Relaxed structures from a DFT study of these cases:
- In on Si's site with added H near the interface of SiO2 on Si(001)
- In on Si's site near the interface of SiO2 on Si(001)

They can include metastable forms and reference structures, such as a clean host or a free molecule. Learned potentials proposed many of the starting structures, and made any amorphous part.

A periodic cell (H7InO86Si165, charge -1, net moment 1 μB), relaxed in r2SCAN:
259
Lattice="12.1738 0 0 0 12.1738 0 -0.3008 0.1299 29.8115" pbc="T T T"
O 5.974 6.069 0.089
Si 9.36 11.248 0.115
O 3.807 1.392 0.192
Si 2.461 8.949 0.407
Si 2.258 0.925 0.538
O 10.42 10.086 0.471
Si 4.487 5.556 0.642
Si 11.734 7.676 0.628
Si 7.115 10.569 0.627
Si 5.282 1.923 0.692
Si 11.908 3.907 0.724
Si 7.459 6.617 0.671
Si 9.559 3.285 0.882
O 9.887 0.309 1
Si 2.32 10.984 1.675
Si 3.52 7.342 1.825
Si 6.111 0.084 1.918
Si 1.12 2.437 1.944
Si 7.2 8.589 1.925
Si 10.912 9.428 1.919
Si 8.418 4.967 2.029
Si 12.109 5.866 1.974
Si 4.822 3.737 2.066
Si 9.664 1.4 2.208
Si 4.169 11.564 3.137
Si 5.326 8.012 3.238
Si 0.514 10.417 3.158
Si 2.92 3.142 3.311
Si 1.764 6.642 3.255
Si 9.04 9.09 3.319
Si 7.807 0.692 3.421
Si 11.584 1.786 3.439
Si 6.646 4.29 3.401
Si 10.254 5.554 3.378
Si 1.125 8.55 4.539
Si 3.546 1.223 4.557
Si 5.995 6.182 4.638
Si 4.747 9.809 4.622
Si 10.885 3.679 4.684
Si 2.367 4.92 4.72
Si 8.439 10.96 4.652
Si -0.047 12.112 4.713
Si 7.21 2.488 4.775
Si 9.655 7.344 4.75
Si 1.78 0.611 6.013
Si 5.337 1.846 6.007
Si 0.525 4.306 6.046
Si 4.204 5.532 6.037
Si 11.523 7.973 6.016
Si 2.929 9.158 5.973
Si 6.589 10.378 5.997
Si 10.259 11.55 6.03
Si 9.073 3.069 6.065
Si 7.804 6.737 6.052
Si 5.995 0.039 7.36
Si 9.665 1.216 7.379
Si 1.146 2.454 7.364
Si 4.78 3.68 7.376
Si 8.442 4.9 7.397
Si -0.071 6.137 7.385
Si 3.569 7.357 7.373
Si 7.194 8.569 7.385
Si 10.88 9.758 7.414
Si 2.359 10.97 7.375
Si 7.826 0.641 8.734
Si 11.488 1.835 8.72
Si 2.957 3.083 8.738
Si 6.619 4.266 8.74
Si 10.273 5.519 8.743
Si 1.752 6.727 8.742
Si 9.023 9.159 8.746
Si 4.181 11.602 8.72
Si 5.393 7.942 8.758
Si 0.535 10.393 8.759
Si -0.067 0.055 10.123
Si 3.562 1.253 10.096
Si 7.238 2.461 10.119
Si 10.885 3.66 10.074
Si 2.367 4.903 10.115
Si 6.01 6.083 10.11
Si 9.607 7.321 10.097
Si 1.13 8.544 10.096
Si 4.806 9.802 10.079
Si 8.443 11.002 10.103
Si 5.391 1.845 11.449
Si 0.543 4.227 11.434
Si 11.438 7.936 11.413
Si 2.987 9.169 11.402
Si 1.755 0.663 11.5
Si 9.068 3.102 11.476
Si 4.2 5.485 11.487
Si 7.816 6.676 11.512
Si 6.62 10.396 11.464
Si 10.268 11.629 11.463
Si 11.942 6.02 12.674
Si 3.701 7.397 12.745
Si 9.691 1.301 12.839
Si 4.806 3.641 12.848
Si 7.23 8.557 12.8
Si 10.857 9.772 12.776
Si 2.346 10.955 12.779
Si 6.005 12.224 12.829
Si 1.169 2.481 12.919
Si 8.415 4.853 12.938
In 1.584 7.019 14.047
Si 9.02 9.219 14.13
Si 0.495 10.392 14.12
Si 4.164 11.517 14.137
Si 7.829 0.759 14.167
Si 10.303 5.516 14.213
Si 5.43 7.985 14.182
Si 11.492 1.908 14.266
Si 3.081 2.942 14.29
Si 6.563 4.209 14.291
H 2.448 5.857 15.347
Si 8.366 11.081 15.437
Si 5.997 6.151 15.502
Si 9.737 7.436 15.467
Si -0.105 12.165 15.49
Si 3.615 1.057 15.631
Si 4.777 9.76 15.575
Si 10.951 3.739 15.661
Si 0.966 8.752 15.741
Si 7.168 2.395 15.769
Si 2.742 4.523 15.984
Si 7.962 6.595 16.663
Si 6.446 10.923 16.792
Si 10.23 11.472 16.775
Si 1.807 0.108 16.859
Si 8.917 3.564 16.91
Si 2.844 9.408 16.895
Si 5.553 1.046 17.018
Si 11.177 8.551 16.988
Si 0.688 4.28 17.051
O 8.329 5.078 17.168
Si 4.532 5.485 17.21
O 10.563 9.998 17.428
O 2.466 10.9 17.467
O 0.452 5.796 17.615
H 9.97 0.25 17.889
O 7.824 7.606 17.941
H 5.263 4.446 17.994
O 1.245 0.801 18.227
O 3.091 8.391 18.181
O 6.914 10.165 18.192
O 0.895 3.367 18.396
O 9.252 3.102 18.454
O 11.33 7.847 18.457
Si 4.18 7.304 18.71
Si 7.045 8.686 18.842
Si 11.749 6.351 18.857
O 10.432 5.441 19.014
O 5.545 8.118 19.047
Si 1.556 2.088 19.131
Si 4.598 1.368 19.212
O 3.177 2.212 19.261
Si 9.704 4.138 19.622
O 4.334 12.047 19.834
O 5.606 2.167 20.21
O 0.464 6.343 20.19
O 3.72 6.732 20.186
O 7.864 8.816 20.228
O 10.776 3.393 20.543
O 8.432 4.651 20.457
O 0.806 1.91 20.556
H 2.144 11.003 20.597
O 6.079 5.722 20.817
O 7.991 1.469 21.072
Si 3.471 11.395 21.064
O 10.586 0.86 21.182
Si 11.541 2.176 21.244
H 2.431 7.956 21.152
O 8.718 11.149 21.154
Si 4.719 6.358 21.427
Si 6.549 2.041 21.517
Si 7.289 4.931 21.538
Si 8.134 9.697 21.554
Si 9.095 0.448 21.67
Si 0.556 6.934 21.685
O 4.222 10.101 21.686
O 1.741 8.022 21.821
O 6.749 3.523 22.136
O 11.333 7.644 22.066
O 3.344 0.347 22.227
O 5.085 7.7 22.236
O 6.734 9.823 22.34
O 4.013 5.243 22.354
O 9.209 9.034 22.54
O 5.862 1.082 22.641
Si 5.245 9.265 22.605
O 0.772 5.655 22.656
O 11.772 2.637 22.778
O 7.789 5.854 22.774
Si 4.338 1.136 23.22
O 3.897 2.684 23.185
O 9.967 4.568 23.224
Si 10.408 8.233 23.237
O 8.998 0.563 23.284
Si 3.875 4.229 23.607
Si 10.992 3.511 23.893
Si 8.958 5.656 23.875
O 9.757 7.035 24.122
Si 1.071 5.302 24.196
O 11.305 9.15 24.232
O 4.978 9.441 24.202
O 2.451 4.494 24.309
O 11.28 0.239 24.464
Si 9.831 0.94 24.608
O 4.25 0.451 24.692
O 5.042 4.505 24.703
O 10.083 2.526 24.793
O -0.099 4.33 24.771
O 1.137 6.673 25.032
O 1.691 11.999 24.959
O 4.805 7.052 25.13
O 8.375 5.118 25.272
Si 5.433 8.507 25.452
O 7.061 8.489 25.593
Si 0.214 12.166 25.604
Si 11.18 9.385 25.841
Si 3.082 12.276 25.761
O 9.048 0.435 25.9
Si 4.941 5.625 25.871
O 9.584 9.433 26.085
O -0.246 10.76 26.304
Si 1.115 7.38 26.485
O 2.262 8.521 26.5
O 0.309 1.33 26.554
O 11.862 8.143 26.644
Si 8.07 9.259 26.613
O 2.904 1.396 26.727
O 3.306 11.002 26.724
Si 7.74 5.071 26.751
O 3.664 5.269 26.771
O 6.275 5.753 26.762
O 7.442 10.742 26.81
O 4.819 8.972 26.88
O 7.438 3.546 27.171
Si 8.26 12.086 27.189
Si 3.323 9.478 27.259
Si 1.552 1.932 27.456
O 1.748 3.553 27.606
O 1.371 6.208 27.592
O 7.249 1.029 27.75
Si 2.468 5.011 27.818
O 8.73 5.862 27.763
O 8.171 8.458 28.008
Si 7.269 2.511 28.396
O 9.312 11.721 28.357
Si 8.738 7.145 28.794
O 3.021 9.382 28.843
O 1.261 1.21 28.876
H -0.165 4.274 29.125
O 5.875 2.614 29.227
H 6.039 10.488 29.186
O 8.549 2.794 29.332
O 3.152 5.157 29.277
O 10.27 7.421 29.31
O 0.67 8.456 29.796

A periodic cell (H7InO86Si165), relaxed in r2SCAN:
259
Lattice="12.1738 0 0 0 12.1738 0 -0.3008 0.1299 29.8115" pbc="T T T"
O 5.977 6.068 0.095
Si 9.366 11.247 0.108
O 3.814 1.388 0.2
Si 2.469 8.95 0.402
Si 2.263 0.924 0.531
O 10.425 10.086 0.47
Si 4.489 5.552 0.635
Si 11.738 7.675 0.627
Si 7.12 10.564 0.622
Si 5.29 1.922 0.69
Si 11.914 3.909 0.721
Si 7.464 6.617 0.663
Si 9.566 3.284 0.883
O 9.888 0.302 1.006
Si 2.325 10.983 1.672
Si 3.525 7.34 1.821
Si 6.117 0.079 1.913
Si 1.122 2.436 1.938
Si 7.207 8.587 1.923
Si 10.915 9.429 1.915
Si 8.422 4.967 2.024
Si 12.111 5.866 1.975
Si 4.826 3.735 2.064
Si 9.668 1.395 2.209
Si 4.175 11.562 3.134
Si 5.33 8.01 3.235
Si 0.52 10.416 3.156
Si 2.923 3.141 3.308
Si 1.772 6.64 3.255
Si 9.044 9.089 3.317
Si 7.809 0.689 3.421
Si 11.59 1.782 3.436
Si 6.651 4.287 3.397
Si 10.255 5.554 3.377
Si 1.129 8.549 4.537
Si 3.549 1.22 4.552
Si 5.998 6.178 4.633
Si 4.749 9.808 4.616
Si 10.886 3.677 4.679
Si 2.371 4.917 4.718
Si 9.658 7.343 4.75
Si 8.443 10.957 4.651
Si -0.045 12.11 4.712
Si 7.213 2.486 4.772
Si 1.783 0.608 6.008
Si 5.339 1.845 6.002
Si 0.526 4.304 6.039
Si 4.208 5.53 6.034
Si 7.806 6.736 6.047
Si 11.526 7.97 6.013
Si 2.932 9.157 5.967
Si 6.591 10.377 5.991
Si 10.262 11.547 6.028
Si 9.076 3.066 6.06
Si 5.995 0.037 7.357
Si 9.667 1.214 7.376
Si 1.146 2.452 7.359
Si 4.783 3.677 7.376
Si 8.444 4.897 7.391
Si -0.071 6.133 7.383
Si 3.57 7.354 7.372
Si 7.195 8.567 7.382
Si 10.882 9.757 7.41
Si 2.359 10.967 7.375
Si 7.826 0.639 8.728
Si 11.49 1.833 8.716
Si 2.957 3.082 8.734
Si 6.622 4.264 8.736
Si 10.273 5.518 8.74
Si 1.754 6.724 8.74
Si 9.024 9.157 8.741
Si 4.183 11.598 8.719
Si 5.393 7.942 8.757
Si 0.534 10.391 8.758
Si -0.069 0.053 10.119
Si 3.56 1.251 10.088
Si 7.239 2.458 10.114
Si 10.886 3.658 10.072
Si 2.368 4.899 10.11
Si 6.011 6.081 10.102
Si 9.606 7.32 10.093
Si 1.129 8.541 10.09
Si 4.806 9.8 10.077
Si 8.441 11.001 10.097
Si 5.39 1.845 11.442
Si 0.545 4.229 11.432
Si 11.435 7.934 11.409
Si 2.984 9.167 11.395
Si 1.753 0.661 11.494
Si 9.067 3.101 11.473
Si 4.201 5.485 11.48
Si 7.817 6.676 11.507
Si 6.619 10.395 11.46
Si 10.266 11.628 11.46
Si 11.942 6.02 12.673
Si 3.696 7.395 12.739
Si 9.688 1.299 12.837
Si 4.806 3.64 12.846
Si 7.228 8.556 12.797
Si 10.854 9.771 12.771
Si 2.343 10.952 12.774
Si 6 12.222 12.825
Si 1.168 2.479 12.916
Si 8.414 4.852 12.934
In 1.584 7.022 14.049
Si 9.018 9.218 14.124
Si 0.491 10.389 14.113
Si 4.16 11.514 14.132
Si 7.824 0.76 14.16
Si 10.3 5.514 14.207
Si 5.425 7.983 14.175
Si 11.489 1.909 14.26
Si 3.079 2.947 14.285
Si 6.563 4.209 14.288
H 2.445 5.862 15.346
Si 8.36 11.081 15.43
Si 5.991 6.151 15.498
Si 9.733 7.434 15.46
Si -0.107 12.163 15.482
Si 3.612 1.055 15.621
Si 4.772 9.758 15.567
Si 10.947 3.739 15.659
Si 0.958 8.752 15.739
Si 7.161 2.396 15.765
Si 2.739 4.527 15.982
Si 7.956 6.598 16.658
Si 6.442 10.922 16.786
Si 10.226 11.473 16.769
Si 1.804 0.112 16.853
Si 8.911 3.563 16.91
Si 2.84 9.405 16.89
Si 5.544 1.048 17.014
Si 11.169 8.547 16.987
Si 0.685 4.282 17.051
O 8.322 5.077 17.148
Si 4.53 5.485 17.21
O 10.553 9.996 17.413
O 2.465 10.902 17.451
O 0.45 5.801 17.605
H 9.966 0.256 17.878
O 7.821 7.613 17.93
H 5.262 4.439 17.982
O 1.243 0.808 18.215
O 3.087 8.387 18.171
O 6.91 10.166 18.183
O 9.243 3.102 18.45
O 0.892 3.369 18.391
O 11.322 7.844 18.452
Si 4.178 7.305 18.712
Si 7.044 8.69 18.84
Si 11.746 6.348 18.854
O 10.432 5.432 18.995
O 5.542 8.122 19.035
Si 1.555 2.091 19.129
Si 4.595 1.368 19.215
O 3.176 2.215 19.246
Si 9.702 4.136 19.621
O 4.324 12.046 19.825
O 5.608 2.165 20.203
O 0.461 6.338 20.184
O 3.721 6.731 20.183
O 7.865 8.82 20.221
O 10.777 3.39 20.533
O 8.433 4.657 20.451
O 0.806 1.909 20.551
H 2.143 10.999 20.599
O 6.08 5.728 20.812
O 7.994 1.472 21.066
H 2.434 7.958 21.148
Si 3.469 11.394 21.066
O 10.587 0.859 21.177
Si 11.541 2.174 21.242
O 8.714 11.151 21.15
Si 4.72 6.357 21.427
Si 6.551 2.041 21.513
Si 7.289 4.934 21.534
Si 8.137 9.698 21.552
Si 9.096 0.449 21.667
Si 0.558 6.934 21.68
O 4.227 10.104 21.684
O 1.734 8.031 21.806
O 6.748 3.525 22.128
O 11.333 7.636 22.063
O 3.346 0.35 22.221
O 5.078 7.701 22.235
O 6.737 9.815 22.339
O 4.016 5.239 22.351
O 9.216 9.034 22.532
O 5.863 1.081 22.634
O 0.786 5.656 22.649
Si 5.246 9.265 22.605
O 11.772 2.639 22.773
O 7.788 5.855 22.772
Si 4.341 1.136 23.217
O 3.901 2.684 23.185
O 9.969 4.57 23.219
Si 10.411 8.232 23.233
O 8.998 0.568 23.281
Si 3.879 4.228 23.608
Si 10.994 3.514 23.889
Si 8.96 5.657 23.871
O 9.755 7.037 24.12
Si 1.077 5.303 24.191
O 11.309 9.148 24.229
O 4.981 9.44 24.203
O 2.456 4.495 24.312
O 11.279 0.239 24.463
Si 9.832 0.944 24.605
O 4.253 0.448 24.688
O 5.047 4.505 24.702
O 10.088 2.53 24.79
O -0.096 4.334 24.764
O 1.141 6.674 25.029
O 1.694 12.001 24.955
O 4.809 7.052 25.134
O 8.379 5.117 25.269
Si 5.437 8.507 25.453
O 7.064 8.489 25.595
Si 0.216 12.165 25.599
Si 11.184 9.384 25.837
Si 3.084 12.277 25.757
O 9.046 0.442 25.898
Si 4.947 5.623 25.871
O 9.589 9.435 26.084
O -0.241 10.759 26.301
Si 1.118 7.38 26.48
O 2.264 8.521 26.502
O 0.31 1.328 26.554
O 11.865 8.142 26.643
Si 8.075 9.261 26.61
O 2.908 1.397 26.725
Si 7.746 5.07 26.747
O 3.306 11.005 26.724
O 3.672 5.265 26.775
O 6.28 5.748 26.765
O 7.447 10.742 26.815
O 4.823 8.976 26.881
O 7.452 3.544 27.174
Si 8.264 12.088 27.185
Si 3.326 9.48 27.254
Si 1.554 1.932 27.449
O 1.748 3.552 27.609
O 1.376 6.209 27.591
O 7.255 1.026 27.761
Si 2.47 5.01 27.814
O 8.737 5.861 27.762
O 8.179 8.462 28.009
Si 7.279 2.511 28.397
O 9.319 11.724 28.354
Si 8.744 7.145 28.786
O 3.026 9.385 28.843
O 1.267 1.211 28.874
H -0.161 4.28 29.123
O 5.887 2.618 29.234
H 6.037 10.478 29.188
O 8.558 2.79 29.338
O 3.151 5.154 29.279
O 10.273 7.417 29.316
O 0.675 8.456 29.806

A periodic cell (H7InO86Si165, charge -1, net moment 1 μB), relaxed in r2SCAN:
259
Lattice="12.1738 0 0 0 12.1738 0 -0.3008 0.1299 29.8115" pbc="T T T"
O 5.984 6.073 0.098
Si 9.371 11.251 0.112
O 3.823 1.393 0.202
Si 2.474 8.953 0.405
Si 2.274 0.926 0.537
O 10.435 10.096 0.477
Si 4.495 5.556 0.638
Si 11.74 7.68 0.63
Si 7.127 10.568 0.631
Si 5.3 1.927 0.697
Si 11.923 3.913 0.727
Si 7.471 6.621 0.672
Si 9.575 3.29 0.891
O 9.889 0.315 1
Si 2.336 10.986 1.679
Si 3.533 7.345 1.824
Si 6.126 0.085 1.922
Si 1.132 2.439 1.943
Si 7.217 8.591 1.933
Si 10.923 9.435 1.923
Si 8.429 4.972 2.031
Si 12.118 5.872 1.979
Si 4.835 3.741 2.069
Si 9.676 1.4 2.214
Si 4.186 11.565 3.145
Si 5.339 8.013 3.243
Si 0.529 10.419 3.164
Si 2.932 3.145 3.313
Si 1.78 6.644 3.259
Si 9.055 9.096 3.328
Si 7.819 0.694 3.43
Si 11.599 1.784 3.441
Si 6.659 4.291 3.406
Si 10.264 5.56 3.383
Si 1.14 8.552 4.544
Si 3.559 1.225 4.56
Si 6.009 6.182 4.644
Si 4.763 9.81 4.629
Si 10.897 3.681 4.684
Si 2.382 4.921 4.723
Si 8.455 10.966 4.665
Si -0.035 12.114 4.719
Si 7.223 2.49 4.783
Si 9.669 7.348 4.758
Si 1.793 0.613 6.016
Si 5.347 1.848 6.013
Si 0.537 4.309 6.044
Si 4.218 5.533 6.042
Si 11.538 7.974 6.021
Si 2.944 9.159 5.976
Si 6.607 10.378 6.008
Si 10.274 11.56 6.043
Si 9.089 3.075 6.069
Si 7.82 6.74 6.059
Si 6.003 0.039 7.368
Si 9.685 1.233 7.395
Si 1.156 2.458 7.368
Si 4.792 3.68 7.387
Si 8.46 4.903 7.405
Si -0.055 6.137 7.391
Si 3.582 7.356 7.383
Si 7.216 8.568 7.403
Si 10.893 9.762 7.416
Si 2.371 10.972 7.382
Si 7.836 0.65 8.732
Si 11.508 1.86 8.744
Si 2.965 3.085 8.745
Si 6.635 4.269 8.745
Si 4.192 11.594 8.735
Si 10.293 5.524 8.754
Si 1.767 6.725 8.753
Si 5.406 7.943 8.768
Si 9.052 9.152 8.764
Si 0.542 10.398 8.76
Si -0.06 0.059 10.122
Si 3.568 1.252 10.096
Si 7.251 2.465 10.124
Si 10.918 3.692 10.115
Si 2.382 4.9 10.125
Si 6.024 6.083 10.113
Si 9.65 7.315 10.127
Si 1.138 8.552 10.092
Si 4.805 9.791 10.096
Si 8.448 11.008 10.094
Si 5.398 1.853 11.449
Si 2.978 9.153 11.413
Si 1.756 0.662 11.499
Si 9.082 3.114 11.483
Si 0.573 4.285 11.5
Si 4.212 5.49 11.49
Si 7.838 6.681 11.508
Si 11.485 7.936 11.452
Si 6.631 10.397 11.456
Si 10.265 11.641 11.456
Si 9.696 1.306 12.843
Si -0.065 6.118 12.798
Si 3.643 7.371 12.756
Si 7.232 8.557 12.788
Si 10.846 9.784 12.761
Si 2.344 10.949 12.776
Si 6.002 12.22 12.819
Si 1.187 2.479 12.924
Si 4.804 3.638 12.859
Si 8.453 4.873 12.94
Si 5.418 7.974 14.139
Si 9.019 9.215 14.119
Si 0.479 10.377 14.095
Si 4.168 11.5 14.128
Si 7.823 0.761 14.155
Si 10.36 5.54 14.211
Si 11.499 1.906 14.266
Si 3.075 2.941 14.312
Si 6.577 4.223 14.287
In 1.872 6.712 14.501
Si 8.347 11.075 15.42
Si 5.957 6.156 15.488
Si 9.715 7.433 15.47
Si 4.75 9.726 15.547
Si -0.11 12.143 15.481
Si 3.608 1.04 15.605
Si 10.947 3.741 15.66
H 3.238 7.567 15.693
Si 0.882 8.749 15.712
Si 7.153 2.395 15.757
Si 2.611 4.65 15.813
Si 7.923 6.589 16.644
Si 1.811 0.086 16.842
Si 2.793 9.352 16.848
Si 6.414 10.907 16.764
Si 10.207 11.475 16.765
Si 8.903 3.563 16.892
Si 5.533 1.038 16.998
Si 0.698 4.283 17.024
Si 11.127 8.568 17
O 8.308 5.074 17.143
Si 4.389 5.519 17.11
O 2.461 10.874 17.425
O 10.502 10.009 17.452
O 0.412 5.785 17.615
H 9.947 0.285 17.851
H 5.088 4.454 17.904
O 7.806 7.602 17.924
O 1.256 0.801 18.201
O 3.041 8.427 18.207
O 6.884 10.155 18.166
O 9.236 3.103 18.437
O 0.904 3.376 18.382
O 11.303 7.85 18.459
Si 4.128 7.305 18.667
Si 7.008 8.675 18.817
Si 11.719 6.348 18.851
O 10.394 5.452 19.023
O 5.512 8.1 19.008
Si 1.557 2.092 19.105
Si 4.594 1.366 19.198
O 3.175 2.204 19.261
Si 9.684 4.133 19.612
O 4.337 12.045 19.826
O 5.612 2.16 20.191
O 0.439 6.336 20.183
O 3.703 6.718 20.157
O 7.824 8.817 20.208
O 0.795 1.901 20.528
O 10.76 3.382 20.524
O 8.412 4.626 20.458
H 2.139 11.003 20.579
O 6.071 5.726 20.806
Si 3.464 11.395 21.049
O 7.992 1.479 21.08
H 2.412 7.966 21.112
O 8.692 11.15 21.138
O 10.58 0.849 21.176
Si 11.535 2.168 21.22
Si 4.7 6.357 21.396
Si 6.54 2.04 21.506
Si 7.269 4.926 21.531
Si 8.115 9.693 21.532
Si 9.088 0.442 21.662
Si 0.551 6.932 21.67
O 4.214 10.106 21.683
O 1.737 8.019 21.799
O 6.72 3.522 22.135
O 11.332 7.64 22.067
O 3.331 0.345 22.215
O 5.059 7.697 22.219
O 4.006 5.24 22.336
O 6.726 9.808 22.341
O 9.205 9.032 22.508
O 5.852 1.075 22.627
O 0.777 5.657 22.647
Si 5.232 9.258 22.593
O 11.768 2.636 22.754
O 7.776 5.844 22.771
Si 4.329 1.132 23.204
O 3.891 2.681 23.18
O 9.972 4.577 23.212
Si 10.396 8.236 23.221
O 8.996 0.541 23.28
Si 3.875 4.229 23.59
Si 10.993 3.511 23.87
Si 8.954 5.656 23.862
O 9.737 7.044 24.112
Si 1.073 5.299 24.184
O 11.287 9.154 24.224
O 4.971 9.432 24.195
O 2.456 4.497 24.305
O 11.28 0.242 24.465
Si 9.829 0.94 24.596
O 4.246 0.448 24.68
O 5.043 4.503 24.689
O 10.079 2.528 24.768
O -0.095 4.321 24.755
O 1.136 6.665 25.03
O 1.688 12 24.957
O 4.805 7.049 25.133
O 8.386 5.116 25.267
Si 5.43 8.506 25.446
O 7.058 8.492 25.598
Si 0.212 12.165 25.603
Si 11.177 9.382 25.833
Si 3.082 12.277 25.751
O 9.051 0.445 25.9
Si 4.945 5.617 25.861
O 9.583 9.433 26.093
O -0.247 10.756 26.299
Si 1.115 7.376 26.477
O 2.259 8.522 26.5
O 0.31 1.324 26.562
O 11.861 8.139 26.636
Si 8.068 9.263 26.614
O 2.908 1.397 26.722
Si 7.749 5.072 26.743
O 3.303 11.005 26.721
O 3.673 5.258 26.77
O 6.279 5.741 26.755
O 7.446 10.748 26.816
O 4.817 8.975 26.875
O 7.461 3.547 27.178
Si 8.27 12.09 27.186
Si 3.322 9.48 27.25
Si 1.558 1.93 27.453
O 1.751 3.55 27.614
O 1.379 6.209 27.591
O 7.265 1.03 27.766
Si 2.474 5.01 27.814
O 8.734 5.87 27.759
O 8.17 8.466 28.014
Si 7.288 2.516 28.403
O 9.324 11.72 28.355
Si 8.743 7.151 28.79
O 3.025 9.386 28.84
O 1.277 1.208 28.878
H -0.156 4.283 29.128
O 5.896 2.621 29.239
H 6.044 10.482 29.196
O 8.568 2.798 29.342
O 3.16 5.159 29.277
O 10.274 7.426 29.316
O 0.678 8.461 29.808
